Relaxed structures: AlAs0.125Sb0.875/InAs0.8125Sb0.1875 on InAs(001)

Each layer is strained to the substrate's lattice, and an alloy is one quasirandom cell.

A superlattice of the two layers (Al24As24In24Sb24), relaxed in r2SCAN:
96
Lattice="8.6069 0 0 0 8.6069 0 0 0 37.1171" pbc="T T T"
Al 4.296 4.185 0.764
Al 0.015 4.277 0.77
Al 0.104 0.035 0.859
Al 4.197 0.111 0.862
Sb 6.444 0.046 2.308
As 2.162 0.055 2.318
Sb 2.166 4.271 2.326
Sb 6.446 4.255 2.31
Al 2.168 6.571 3.706
Al 2.232 2.058 3.841
Al 6.443 6.458 3.789
Al 6.359 2.145 3.929
Sb 0.013 2.136 5.347
As 4.277 2.133 5.323
Sb 0.022 6.473 5.296
Sb 4.283 6.47 5.318
Al 4.301 0.102 6.789
Al 4.285 4.198 6.767
Al 0.013 4.312 6.862
Al 8.605 8.599 6.886
Sb 2.174 0.012 8.392
Sb 6.429 0.013 8.392
Sb 2.174 4.29 8.39
Sb 6.431 4.291 8.39
Al 2.169 6.455 9.937
Al 6.456 2.137 9.977
Al 2.152 2.152 9.956
Al 6.437 6.471 9.958
Sb 0.016 2.132 11.524
Sb 4.288 2.131 11.523
Sb 0.016 6.477 11.523
Sb 4.287 6.478 11.521
Al 4.299 4.309 13.032
Al 0.109 0.017 13.143
Al 0.004 4.291 13.06
Al 4.202 8.605 13.12
As 2.175 0.023 14.587
Sb 6.441 0.015 14.586
Sb 2.17 4.294 14.602
Sb 6.437 4.282 14.6
Al 2.153 6.572 16.015
Al 2.265 2.05 16.09
Al 6.46 6.46 16.115
Al 6.322 2.138 16.185
Sb 0.014 2.126 17.531
As 4.269 2.123 17.582
Sb 0.031 6.48 17.613
Sb 4.278 6.475 17.597
In 4.274 4.213 19.239
In 4.301 0.082 19.285
In 0.031 4.258 19.301
In 8.605 0.045 19.353
As 6.439 0.046 20.845
As 2.164 4.253 20.841
As 6.444 4.254 20.784
As 2.163 0.047 20.85
In 6.504 6.439 22.285
In 2.101 6.453 22.305
In 2.166 2.151 22.448
In 6.442 2.166 22.427
As 8.602 2.155 23.943
As 8.601 6.451 23.884
As 4.309 2.156 24.006
Sb 4.308 6.45 23.983
In 0 4.315 25.456
In 8.605 8.595 25.451
In 4.306 0.081 25.628
In 4.304 4.221 25.635
As 2.091 0.009 27.077
As 6.516 0.009 27.075
As 2.091 4.294 27.078
As 6.516 4.294 27.076
In 2.05 2.154 28.624
In 6.558 2.152 28.617
In 2.063 6.453 28.612
In 6.545 6.455 28.605
As 8.603 2.157 30.248
As 8.603 6.45 30.25
Sb 4.309 2.157 30.265
Sb 4.309 6.449 30.264
In 0 0.013 31.776
In 8.593 4.29 31.799
In 4.322 4.307 32.025
In 4.307 8.602 32.004
As 2.081 0.013 33.411
As 6.53 0.014 33.423
As 2.083 4.289 33.418
As 6.53 4.29 33.481
In 2.025 6.456 34.914
In 2.113 2.15 34.97
In 6.497 2.12 35.021
In 6.591 6.485 34.966
As 4.279 2.121 36.514
Sb 4.284 6.477 36.529
As 0.028 2.132 36.597
As 0.031 6.479 36.649
